Relaxed crystal structures

Hf3Pd4As4 (Pm), relaxed in r2SCAN:
{"group": "Pm", "cell": {"a": 6.593, "b": 3.894, "c": 7.689, "beta": 90.56}, "sites": [["Hf", "1a", 0, 0, 0], ["Hf", "1a", 0.4949, 0, 0.1302], ["Hf", "1b", 0.5782, 0.5, 0.5094], ["Pd", "1a", 0.4103, 0, 0.7562], ["Pd", "1a", 0.8945, 0, 0.3808], ["Pd", "1b", 0.1898, 0.5, 0.2571], ["Pd", "1b", 0.6767, 0.5, 0.8796], ["As", "1a", 0.2965, 0, 0.445], ["As", "1a", 0.818, 0, 0.6942], ["As", "1b", 0.27, 0.5, 0.9343], ["As", "1b", 0.7831, 0.5, 0.1934]]}

PdGeAs (P213), relaxed in r2SCAN:
{"group": "P2_13", "cell": {"a": 6.049}, "sites": [["Pd", "4a", -0.0006, -0.0006, -0.0006], ["As", "4a", 0.38, 0.38, 0.38], ["Ge", "4a", 0.6144, 0.6144, 0.6144]]}

PdGeSe (P213), relaxed in r2SCAN:
{"group": "P2_13", "cell": {"a": 6.081}, "sites": [["Pd", "4a", 0.0073, 0.0073, 0.0073], ["Se", "4a", 0.3796, 0.3796, 0.3796], ["Ge", "4a", 0.6138, 0.6138, 0.6138]]}

PdHf2Te2 (I4/mmm), relaxed in PBEsol:
{"group": "I4/mmm", "cell": {"a": 3.661, "c": 16.086}, "sites": [["Pd", "2a", 0, 0, 0], ["Hf", "4e", 0, 0, 0.4058], ["Te", "4e", 0, 0, 0.174]]}

Pd6Si2As (P-62m), relaxed in r2SCAN:
{"group": "P-62m", "cell": {"a": 6.566, "c": 3.528}, "sites": [["Pd", "3f", 0.2783, 0, 0], ["Pd", "3g", 0.6068, 0, 0.5], ["Si", "2c", "1/3", "2/3", 0], ["As", "1b", 0, 0, 0.5]]}

Pd2CuAs6 (Pca21), relaxed in r2SCAN:
{"group": "Pca2_1", "cell": {"a": 6.006, "b": 17.982, "c": 6.007}, "sites": [["Cu", "4a", 0.4991, 0.0829, 0], ["Pd", "4a", 0.0004, 0.2485, -0.0033], ["Pd", "4a", 0.4995, 0.4163, -0.003], ["As", "4a", 0.381, 0.0424, 0.3798], ["As", "4a", 0.6178, 0.1202, 0.6156], ["As", "4a", 0.1162, 0.2084, 0.6144], ["As", "4a", 0.8857, 0.287, 0.382], ["As", "4a", 0.3838, 0.3771, 0.3806], ["As", "4a", 0.6157, 0.455, 0.6125]]}

RhPd2As6 (Pbca), relaxed in r2SCAN:
{"group": "Pbca", "cell": {"a": 5.998, "b": 6.002, "c": 18.011}, "sites": [["Rh", "4a", 0, 0, 0], ["Pd", "8c", 0.4992, -0.0009, 0.1661], ["As", "8c", 0.8798, 0.3795, 0.0362], ["As", "8c", 0.3867, 0.3852, 0.1251], ["As", "8c", 0.6149, 0.6141, 0.2048]]}

Pd4Ge3As9 (R3), relaxed in r2SCAN:
{"group": "R3", "cell": {"a": 12.213, "c": 7.463}, "sites": [["Pd", "3a", 0, 0, 0.5], ["Pd", "9b", 0.3345, 0.1673, 0.1625], ["As", "9b", 0.1655, 0.9793, 0.3256], ["As", "9b", 0.8324, 0.0209, 0.6646], ["Ge", "9b", 0.0673, 0.7839, 0.1319], ["As", "9b", 0.9289, 0.2125, 0.8547]]}

PdAs3 (Im-3), relaxed in PBEsol:
{"group": "Im-3", "cell": {"a": 8.631}, "sites": [["Pd", "8c", 0.25, 0.25, 0.25], ["As", "24g", 0, 0.3549, 0.1456]]}

Pd2AuAs6 (Pca21), relaxed in r2SCAN:
{"group": "Pca2_1", "cell": {"a": 6.094, "b": 18.348, "c": 6.096}, "sites": [["Au", "4a", 0.4993, 0.0876, 0], ["Pd", "4a", 0.0005, 0.2553, -0.0021], ["Pd", "4a", 0.4997, 0.4184, 0.0019], ["As", "4a", 0.3881, 0.0462, 0.3866], ["As", "4a", 0.6096, 0.128, 0.6094], ["As", "4a", 0.1182, 0.2195, 0.6172], ["As", "4a", 0.8833, 0.2927, 0.3819], ["As", "4a", 0.3834, 0.3814, 0.3855], ["As", "4a", 0.6174, 0.4558, 0.6186]]}

Pd2AgAs6 (Pca21), relaxed in r2SCAN:
{"group": "Pca2_1", "cell": {"a": 6.096, "b": 18.426, "c": 6.101}, "sites": [["Ag", "4a", 0.4985, 0.0886, 0], ["Pd", "4a", 0.0017, 0.2566, 0], ["Pd", "4a", 0.4997, 0.4189, 0.0032], ["As", "4a", 0.3911, 0.0461, 0.3887], ["As", "4a", 0.606, 0.1291, 0.6053], ["As", "4a", 0.1185, 0.2207, 0.6208], ["As", "4a", 0.8843, 0.293, 0.3851], ["As", "4a", 0.3831, 0.382, 0.3867], ["As", "4a", 0.6173, 0.4557, 0.6197]]}

CoPd2As6 (Pbca), relaxed in r2SCAN:
{"group": "Pbca", "cell": {"a": 5.906, "b": 5.92, "c": 17.817}, "sites": [["Co", "4a", 0, 0, 0], ["Pd", "8c", 0.4993, 0.0061, 0.1644], ["As", "8c", 0.8732, 0.3721, 0.0336], ["As", "8c", 0.3895, 0.3959, 0.1201], ["As", "8c", 0.6135, 0.6219, 0.2049]]}

RhPd2As6 (P21/c), relaxed in r2SCAN:
{"group": "P2_1/c", "cell": {"a": 17.779, "b": 6.066, "c": 6.082, "beta": 98.27}, "sites": [["Rh", "4e", 0.0729, -0.0011, 0.1429], ["Pd", "4e", 0.244, 0.4994, 0.2087], ["Pd", "4e", 0.412, 0.0012, 0.2826], ["As", "4e", 0.0481, 0.3687, 0.2646], ["As", "4e", 0.1114, 0.6239, 0.0398], ["As", "4e", 0.204, 0.3849, 0.5771], ["As", "4e", 0.2816, 0.6177, 0.8417], ["As", "4e", 0.3762, 0.3832, 0.3814], ["As", "4e", 0.4511, 0.6226, 0.1758]]}

RhPd2As6 (P21/c), relaxed in r2SCAN:
{"group": "P2_1/c", "cell": {"a": 17.619, "b": 6.077, "c": 6.181, "beta": 87.1}, "sites": [["Rh", "4e", 0.0724, 0.0014, 0.1069], ["Pd", "4e", 0.2432, 0.0006, 0.4562], ["Pd", "4e", 0.4144, -0.0003, 0.8196], ["As", "4e", 0.0509, 0.3726, 0.2434], ["As", "4e", 0.1073, 0.6292, 0.9757], ["As", "4e", 0.2082, 0.3811, 0.5838], ["As", "4e", 0.2776, 0.6226, 0.3289], ["As", "4e", 0.3801, 0.378, 0.9461], ["As", "4e", 0.4488, 0.6211, 0.6932]]}
